Relaxed structures from a DFT study of CHF3 adsorbed on α-cristobalite SiO2(101) with 2.4 OSiMe3 and 2.4 OH per nm²

They can include metastable forms and reference structures, such as a clean host or a free molecule. Learned potentials proposed many of the starting structures, and made any amorphous part.

A slab (C13F3H49O64Si36), relaxed in r2SCAN+rVV10 with the first 40 atoms held:
165
Lattice="12.8567 0 0 -2.0524 12.6918 0 0 0 29" pbc="T T F"
H 7.08 2.814 5
H 3.353 5.987 5
H -0.375 9.16 5
H 8.755 12.333 5
H 1.73 0.184 5.474
H 10.859 3.357 5.474
H 7.132 6.53 5.474
H 3.405 9.703 5.474
O 5.86 1.102 6.332
O 2.133 4.275 6.332
O 11.262 7.448 6.332
O 7.535 10.621 6.332
Si 6.589 2.542 6.355
Si 2.862 5.715 6.355
Si -0.866 8.888 6.355
Si 8.264 12.061 6.355
Si 2.254 0.294 6.843
O 9.267 0.518 6.773
Si 11.383 3.467 6.843
O 5.539 3.691 6.773
Si 7.656 6.64 6.843
O 1.812 6.864 6.773
Si 3.929 9.813 6.843
O 10.941 10.037 6.773
O 0 2.816 6.898
O 9.129 5.989 6.898
O 5.402 9.162 6.898
O 1.675 12.335 6.898
Si 5.232 0.017 7.345
O 2.383 1.84 7.29
Si 1.505 3.19 7.345
O 11.512 5.013 7.29
Si 10.634 6.363 7.345
O 7.785 8.186 7.29
Si 6.907 9.536 7.345
O 4.058 11.358 7.29
O 7.806 2.577 7.414
O 4.078 5.75 7.414
O 0.351 8.923 7.414
O 9.48 12.096 7.414
Si 9.103 1.722 7.834
Si 5.377 4.891 7.848
Si 1.648 8.068 7.84
O 10.41 2.671 7.866
O 6.681 5.846 7.866
O 2.956 9.016 7.866
Si 10.777 11.236 7.852
O -0.773 12.188 7.866
O 5.274 0.633 8.837
O 1.539 3.803 8.847
O 10.677 7 8.83
O 6.935 10.15 8.847
O 8.876 1.12 9.307
O 5.185 4.296 9.336
O 1.43 7.48 9.323
O 10.583 10.642 9.344
O 9.591 5.079 10.214
Si 4.844 0.195 10.329
O 0.497 1.876 10.27
Si 1.126 3.362 10.347
Si 10.246 6.554 10.319
O 5.873 8.236 10.271
Si 6.512 9.719 10.346
O 2.131 11.411 10.262
O 11.098 0.576 10.632
Si 9.603 1.165 10.743
O 3.632 6.934 10.677
O 7.37 3.765 10.751
Si 5.859 4.328 10.805
Si 2.132 7.516 10.774
O -0.111 10.11 10.789
Si -1.621 10.679 10.823
O 3.737 1.221 10.896
O 0.014 4.372 10.947
O 9.147 7.58 10.905
O 5.408 10.734 10.951
O 6.122 0.248 11.308
Si 12.548 0.894 11.278
O 9.699 2.679 11.311
O 2.402 3.423 11.334
Si 8.876 4.067 11.259
O 11.53 6.588 11.293
Si 5.101 7.232 11.279
O 7.781 9.766 11.341
Si 1.392 10.419 11.309
O 5.915 5.841 11.389
O 2.199 9.02 11.373
O -1.563 12.187 11.413
O 8.736 0.254 11.739
O 4.987 3.397 11.787
Si -0.087 5.714 11.849
O 1.273 6.583 11.76
O 10.359 9.756 11.82
Si 3.633 2.515 11.862
Si 9.007 8.865 11.885
Si 5.325 12.079 11.854
O 12.437 1.538 12.76
H 12.055 2.417 12.849
O 8.936 4.668 12.763
O 5.043 7.834 12.785
O 1.414 11.026 12.814
H 4.661 8.708 12.914
H 8.431 5.463 12.957
H 1.117 11.93 12.963
O 3.397 2.004 13.366
O -0.305 5.332 13.395
O 8.744 8.362 13.381
O 5.141 11.719 13.408
H 7.622 2.16 13.602
H -0.019 8.404 13.571
H 11.122 8.091 13.887
H -1.008 10.57 13.907
H 5.942 1.752 13.957
H 3.832 4.978 14.165
H 6.76 6.085 14.192
H 9.876 0.453 14.29
C -0.732 8.013 14.305
H 6.402 9.896 14.272
F -0.571 12.485 14.321
C 6.959 1.717 14.35
H 0.924 3.61 14.411
F 10.278 11.669 14.499
H 2.178 6.757 14.648
C -1.279 11.374 14.589
H 5.221 4.028 14.689
Si -0.24 6.281 14.768
Si 5.445 12.67 14.753
Si 3.176 2.679 14.877
C 4.175 4.255 14.908
Si 8.032 8.107 14.859
H 8.27 5.596 15.008
C 7.469 6.336 14.988
C 9.32 0.024 15.127
H 0.834 1.981 15.074
C 1.359 2.934 15.147
C 6.552 9.206 15.101
H 7.006 2.358 15.235
H 5.643 8.613 15.21
H -0.675 8.651 15.189
H 7.698 11.738 15.341
C 1.492 6.417 15.429
H 10.456 5.42 15.595
H 1.882 5.491 15.843
H 3.41 11.806 15.843
H 4.136 4.743 15.885
H 6.917 6.232 15.927
F -1.019 11.029 15.863
H 3.366 0.503 16.039
H 9.5 0.661 15.998
C 11.476 5.457 15.982
H 6.68 9.799 16.008
H 1.176 3.346 16.142
H 9.616 9.528 16.121
C 4.457 11.913 16.134
H 4.88 1.408 16.168
C 3.795 1.498 16.168
H 11.8 4.428 16.15
H 1.504 7.171 16.223
H 10.137 7.84 16.181
C 9.268 8.495 16.194
H 4.833 10.921 16.382
H 11.46 5.967 16.948
H 4.493 12.523 17.04
H 3.493 1.858 17.156
H 8.779 8.381 17.166

A slab (C13F3H49O64Si36), relaxed in r2SCAN+rVV10 with the first 40 atoms held:
165
Lattice="12.8567 0 0 -2.0524 12.6918 0 0 0 29" pbc="T T F"
H 7.08 2.814 5
H 3.353 5.987 5
H -0.375 9.16 5
H 8.755 12.333 5
H 1.73 0.184 5.474
H 10.859 3.357 5.474
H 7.132 6.53 5.474
H 3.405 9.703 5.474
O 5.86 1.102 6.332
O 2.133 4.275 6.332
O 11.262 7.448 6.332
O 7.535 10.621 6.332
Si 6.589 2.542 6.355
Si 2.862 5.715 6.355
Si -0.866 8.888 6.355
Si 8.264 12.061 6.355
Si 2.254 0.294 6.843
O 9.267 0.518 6.773
Si 11.383 3.467 6.843
O 5.539 3.691 6.773
Si 7.656 6.64 6.843
O 1.812 6.864 6.773
Si 3.929 9.813 6.843
O 10.941 10.037 6.773
O 0 2.816 6.898
O 9.129 5.989 6.898
O 5.402 9.162 6.898
O 1.675 12.335 6.898
Si 5.232 0.017 7.345
O 2.383 1.84 7.29
Si 1.505 3.19 7.345
O 11.512 5.013 7.29
Si 10.634 6.363 7.345
O 7.785 8.186 7.29
Si 6.907 9.536 7.345
O 4.058 11.358 7.29
O 7.806 2.577 7.414
O 4.078 5.75 7.414
O 0.351 8.923 7.414
O 9.48 12.096 7.414
Si 9.103 1.721 7.835
Si 5.377 4.891 7.846
Si 1.649 8.068 7.839
O 10.41 2.671 7.866
O 6.681 5.845 7.866
O 2.956 9.016 7.866
Si 10.778 11.236 7.852
O -0.773 12.189 7.866
O 5.274 0.635 8.837
O 1.536 3.806 8.847
O 10.67 7.003 8.829
O 6.94 10.152 8.845
O 8.88 1.116 9.308
O 5.184 4.293 9.332
O 1.432 7.477 9.321
O 10.588 10.641 9.344
O 9.637 5.06 10.225
Si 4.868 0.178 10.33
O 0.53 1.861 10.271
Si 10.275 6.543 10.325
O 5.922 8.211 10.269
Si 6.54 9.703 10.345
O 2.17 11.388 10.255
Si 1.151 3.351 10.351
O 11.118 0.58 10.613
O 3.659 6.941 10.641
Si 9.617 1.151 10.74
O 7.393 3.768 10.709
Si 5.877 4.314 10.792
Si 2.154 7.504 10.763
O -0.089 10.116 10.766
Si -1.603 10.674 10.817
O 3.757 1.184 10.924
O 9.176 7.55 10.945
O 0.04 4.342 10.986
O 5.428 10.7 10.963
O 6.162 0.234 11.29
Si 12.564 0.888 11.273
O 9.699 2.66 11.321
O 2.445 3.411 11.313
Si 8.889 4.055 11.252
O 11.581 6.585 11.267
Si 5.123 7.218 11.268
O 7.822 9.759 11.32
Si 1.412 10.408 11.301
O 5.922 5.821 11.392
O 2.207 9.003 11.376
O -1.555 12.177 11.419
O 8.77 0.217 11.735
O 5.029 3.362 11.773
O 1.321 6.549 11.75
O 10.392 9.741 11.818
Si 3.664 2.499 11.863
Si -0.054 5.706 11.854
Si 9.034 8.859 11.892
Si 5.35 12.055 11.851
O 12.446 1.53 12.755
H 12.057 2.405 12.844
O 8.92 4.65 12.759
O 5.047 7.822 12.772
O 1.433 11.015 12.804
H 8.418 5.448 12.946
H 4.664 8.696 12.895
H 1.112 11.91 12.961
O 3.42 2.02 13.375
O -0.289 5.372 13.408
O 8.758 8.399 13.398
O 5.152 11.7 13.404
H 0.003 8.459 13.487
H 7.671 2.126 13.618
H 11.163 8.146 13.886
H -1.096 10.639 13.916
H 5.979 1.755 13.955
H 3.906 4.998 14.121
H 9.883 0.369 14.348
H 6.87 6.06 14.31
C -0.673 8.081 14.26
H 6.387 9.876 14.338
F -0.496 12.525 14.268
C 6.99 1.696 14.359
H 0.97 3.666 14.404
H 2.256 6.814 14.521
C -1.228 11.456 14.626
H 5.28 4.035 14.664
Si -0.162 6.362 14.749
F 10.348 11.831 14.703
Si 5.435 12.637 14.762
Si 3.218 2.721 14.876
C 4.238 4.283 14.878
Si 8.083 8.137 14.892
H 8.45 5.64 15.022
H 0.871 2.049 15.096
C 1.404 3 15.149
C 7.616 6.342 15.061
H -0.578 8.739 15.126
C 6.54 9.146 15.133
H 7.042 2.334 15.245
H 5.66 8.502 15.165
C 7.25 12.647 15.176
C 1.597 6.503 15.336
H 7.654 11.66 15.404
H 10.564 5.563 15.713
H 4.207 4.791 15.845
H 1.992 5.582 15.759
H 3.356 11.809 15.79
F -0.829 11.09 15.857
H 9.479 0.593 16.047
C 11.604 5.597 16.044
H 7.131 6.211 16.034
H 3.376 0.566 16.084
H 1.23 3.431 16.138
H 1.645 7.276 16.108
H 6.599 9.69 16.077
H 9.606 9.676 16.09
C 4.398 11.877 16.105
H 4.911 1.44 16.17
C 3.829 1.554 16.184
H 11.92 4.57 16.24
H 10.231 8.025 16.16
C 9.324 8.625 16.189
H 4.742 10.867 16.329
H 11.644 6.149 16.985
H 4.433 12.459 17.029
H 3.548 1.944 17.167
H 8.871 8.5 17.177

A slab (C13F3H49O64Si36), relaxed in r2SCAN+rVV10 with the first 40 atoms held:
165
Lattice="12.8567 0 0 -2.0524 12.6918 0 0 0 29" pbc="T T F"
H 7.08 2.814 5
H 3.353 5.987 5
H -0.375 9.16 5
H 8.755 12.333 5
H 1.73 0.184 5.474
H 10.859 3.357 5.474
H 7.132 6.53 5.474
H 3.405 9.703 5.474
O 5.86 1.102 6.332
O 2.133 4.275 6.332
O 11.262 7.448 6.332
O 7.535 10.621 6.332
Si 6.589 2.542 6.355
Si 2.862 5.715 6.355
Si -0.866 8.888 6.355
Si 8.264 12.061 6.355
Si 2.254 0.294 6.843
O 9.267 0.518 6.773
Si 11.383 3.467 6.843
O 5.539 3.691 6.773
Si 7.656 6.64 6.843
O 1.812 6.864 6.773
Si 3.929 9.813 6.843
O 10.941 10.037 6.773
O 0 2.816 6.898
O 9.129 5.989 6.898
O 5.402 9.162 6.898
O 1.675 12.335 6.898
Si 5.232 0.017 7.345
O 2.383 1.84 7.29
Si 1.505 3.19 7.345
O 11.512 5.013 7.29
Si 10.634 6.363 7.345
O 7.785 8.186 7.29
Si 6.907 9.536 7.345
O 4.058 11.358 7.29
O 7.806 2.577 7.414
O 4.078 5.75 7.414
O 0.351 8.923 7.414
O 9.48 12.096 7.414
Si 9.103 1.722 7.834
Si 5.377 4.891 7.848
Si 1.648 8.068 7.84
O 10.41 2.671 7.866
O 6.681 5.845 7.866
O 2.956 9.016 7.866
Si 10.778 11.236 7.852
O -0.773 12.188 7.866
O 5.272 0.634 8.837
O 1.539 3.804 8.846
O 10.674 7.001 8.83
O 6.934 10.152 8.847
O 8.875 1.12 9.307
O 5.185 4.296 9.335
O 1.43 7.479 9.323
O 10.584 10.642 9.343
O 9.596 5.075 10.216
Si 4.846 0.194 10.329
O 0.502 1.875 10.27
Si 1.129 3.362 10.346
Si 10.248 6.552 10.32
O 5.876 8.233 10.267
Si 6.513 9.717 10.345
O 2.135 11.409 10.261
O 11.1 0.578 10.627
Si 9.604 1.163 10.743
O 7.372 3.765 10.748
O 3.633 6.933 10.675
Si 5.861 4.326 10.804
Si 2.133 7.514 10.774
O -0.108 10.112 10.788
Si -1.62 10.678 10.822
O 3.739 1.218 10.9
O 0.017 4.37 10.949
O 9.149 7.574 10.913
O 5.409 10.729 10.954
O 6.129 0.249 11.302
Si 12.549 0.894 11.276
O 9.697 2.676 11.313
O 2.407 3.424 11.33
Si 8.876 4.065 11.26
O 11.535 6.588 11.29
Si 5.103 7.23 11.277
O 7.784 9.764 11.337
Si 1.395 10.419 11.309
O 5.916 5.839 11.388
O 2.2 9.018 11.373
O -1.564 12.186 11.414
O 8.741 0.247 11.739
O 4.991 3.394 11.786
Si -0.084 5.712 11.849
O 1.276 6.58 11.761
O 10.362 9.754 11.819
Si 3.636 2.515 11.862
Si 9.008 8.864 11.886
Si 5.327 12.077 11.853
O 12.438 1.536 12.759
O 8.935 4.666 12.764
O 5.048 7.835 12.782
O 1.42 11.024 12.814
H 12.049 2.412 12.851
H 4.666 8.709 12.91
H 8.42 5.454 12.96
H 1.11 11.923 12.969
O 3.393 2.009 13.366
O -0.307 5.33 13.394
O 8.743 8.37 13.385
O 5.136 11.722 13.406
H 7.608 2.158 13.595
H -0.035 8.398 13.568
H 5.926 1.757 13.947
H 11.107 8.088 13.885
H -1.043 10.57 13.899
H 3.793 4.992 14.138
H 6.751 6.1 14.176
H 9.859 0.443 14.311
C 6.941 1.721 14.344
C -0.748 8.008 14.302
H 6.412 9.918 14.275
F -0.563 12.48 14.298
H 0.905 3.604 14.411
F 10.28 11.695 14.535
C -1.279 11.38 14.587
H 5.196 4.06 14.66
H 2.155 6.771 14.691
Si -0.262 6.276 14.769
Si 5.422 12.674 14.755
Si 3.167 2.693 14.873
C 4.149 4.279 14.886
Si 8.025 8.113 14.859
H 8.251 5.601 15.004
C 7.453 6.344 14.979
H 0.831 1.973 15.071
C 1.347 2.93 15.145
C 6.547 9.216 15.097
C 9.293 0.033 15.151
H 6.987 2.365 15.226
H -0.69 8.647 15.186
H 5.634 8.626 15.183
H 7.667 11.752 15.394
C 1.461 6.414 15.457
H 10.425 5.414 15.568
H 3.374 11.807 15.814
H 4.113 4.776 15.858
H 1.851 5.485 15.863
H 6.891 6.238 15.912
F -0.986 11.032 15.852
H 9.462 0.691 16.009
C 11.44 5.448 15.967
H 6.663 9.795 16.014
H 3.362 0.533 16.062
H 1.162 3.339 16.142
H 11.762 4.417 16.133
H 9.609 9.528 16.13
C 4.416 11.91 16.119
H 4.882 1.431 16.16
C 3.798 1.528 16.173
H 10.129 7.84 16.18
C 9.26 8.495 16.196
H 1.455 7.157 16.261
H 4.789 10.915 16.363
H 11.414 5.953 16.935
H 4.443 12.512 17.03
H 3.509 1.903 17.159
H 8.772 8.376 17.168

A slab (C13F3H49O64Si36), relaxed in r2SCAN+rVV10 with the first 40 atoms held:
165
Lattice="12.8567 0 0 -2.0524 12.6918 0 0 0 29" pbc="T T F"
H 7.08 2.814 5
H 3.353 5.987 5
H -0.375 9.16 5
H 8.755 12.333 5
H 1.73 0.184 5.474
H 10.859 3.357 5.474
H 7.132 6.53 5.474
H 3.405 9.703 5.474
O 5.86 1.102 6.332
O 2.133 4.275 6.332
O 11.262 7.448 6.332
O 7.535 10.621 6.332
Si 6.589 2.542 6.355
Si 2.862 5.715 6.355
Si -0.866 8.888 6.355
Si 8.264 12.061 6.355
Si 2.254 0.294 6.843
O 9.267 0.518 6.773
Si 11.383 3.467 6.843
O 5.539 3.691 6.773
Si 7.656 6.64 6.843
O 1.812 6.864 6.773
Si 3.929 9.813 6.843
O 10.941 10.037 6.773
O 0 2.816 6.898
O 9.129 5.989 6.898
O 5.402 9.162 6.898
O 1.675 12.335 6.898
Si 5.232 0.017 7.345
O 2.383 1.84 7.29
Si 1.505 3.19 7.345
O 11.512 5.013 7.29
Si 10.634 6.363 7.345
O 7.785 8.186 7.29
Si 6.907 9.536 7.345
O 4.058 11.358 7.29
O 7.806 2.577 7.414
O 4.078 5.75 7.414
O 0.351 8.923 7.414
O 9.48 12.096 7.414
Si 9.104 1.722 7.835
Si 5.377 4.891 7.847
Si 1.649 8.069 7.839
O 10.411 2.67 7.866
O 6.681 5.844 7.866
O 2.957 9.016 7.865
Si 10.779 11.236 7.853
O -0.774 12.191 7.865
O 5.279 0.636 8.837
O 10.667 7.001 8.829
O 6.936 10.147 8.848
O 1.52 3.798 8.852
O 8.882 1.119 9.309
O 5.182 4.291 9.333
O 1.431 7.485 9.323
O 10.591 10.642 9.342
O 9.626 5.042 10.203
O 2.153 11.385 10.237
Si 4.859 0.17 10.322
O 0.51 1.862 10.293
Si 10.254 6.531 10.317
O 5.895 8.206 10.259
Si 6.524 9.693 10.344
Si 1.133 3.353 10.358
O 11.104 0.575 10.641
Si 9.603 1.15 10.748
O 7.382 3.762 10.723
O 3.641 6.935 10.659
Si 5.868 4.312 10.796
Si 2.141 7.513 10.77
O -0.093 10.099 10.773
Si -1.61 10.65 10.823
O 3.743 1.178 10.91
O 9.135 7.52 10.929
O 0.029 4.342 11.005
O 5.412 10.696 10.956
O 6.136 0.219 11.303
Si 12.559 0.866 11.281
O 9.686 2.656 11.336
O 2.432 3.407 11.315
Si 8.883 4.055 11.252
O 11.55 6.575 11.271
Si 5.109 7.216 11.272
O 7.794 9.737 11.332
Si 1.403 10.415 11.302
O 5.907 5.817 11.395
O 2.202 9.01 11.388
O -1.559 12.159 11.42
O 8.746 0.216 11.732
O 1.295 6.561 11.747
O 5.015 3.355 11.774
O 10.371 9.698 11.779
Si 3.652 2.491 11.851
Si -0.076 5.715 11.865
Si 9.014 8.829 11.883
Si 5.334 12.044 11.853
O 8.928 4.671 12.749
O 12.472 1.472 12.788
O 5.049 7.822 12.776
O 1.426 11.066 12.789
H 12.105 2.354 12.91
H 8.472 5.5 12.918
H 4.665 8.695 12.905
H 1.278 12.012 12.883
O 3.397 1.99 13.359
O -0.299 5.403 13.425
O 8.745 8.351 13.385
H -0.037 8.498 13.415
O 5.147 11.688 13.406
H 7.689 2.127 13.627
H 11.145 8.183 13.863
H 6.003 1.731 13.962
H 0.964 0.015 14.141
H 3.932 4.98 14.116
C -0.685 8.133 14.218
H 9.91 0.352 14.275
H 6.857 6.037 14.302
H 6.398 9.853 14.325
F 10.532 11.14 14.293
C 7.016 1.683 14.365
H 1.009 3.717 14.38
H 2.263 6.866 14.454
H 5.307 4.005 14.636
Si -0.154 6.433 14.739
Si 5.475 12.624 14.756
Si 3.226 2.71 14.859
C 4.268 4.254 14.861
Si 8.083 8.106 14.886
C -1.517 12.03 14.88
H 8.424 5.606 15.029
H -0.585 8.839 15.045
H 0.84 2.129 15.127
C 1.423 3.05 15.136
C 7.597 6.316 15.059
C 6.551 9.134 15.129
C 7.302 12.628 15.119
H 5.664 8.501 15.182
H 7.059 2.314 15.257
C 1.619 6.575 15.289
H 7.712 11.64 15.329
F -0.559 11.358 15.54
H 2.02 5.662 15.725
F 12.671 0.018 15.786
H 4.246 4.751 15.834
H 10.601 5.619 15.756
H 3.42 11.8 15.837
H 3.335 0.527 16.024
H 9.56 0.569 15.986
H 7.103 6.195 16.027
H 1.689 7.365 16.043
H 4.881 1.372 16.141
H 1.277 3.514 16.115
C 11.646 5.67 16.066
H 10.241 8 16.142
H 9.589 9.638 16.109
H 6.628 9.69 16.065
C 4.468 11.881 16.131
C 3.801 1.508 16.15
C 9.323 8.582 16.188
H 11.979 4.65 16.268
H 4.82 10.878 16.373
H 11.696 6.232 17.002
H 4.518 12.484 17.041
H 3.52 1.875 17.141
H 8.875 8.425 17.173
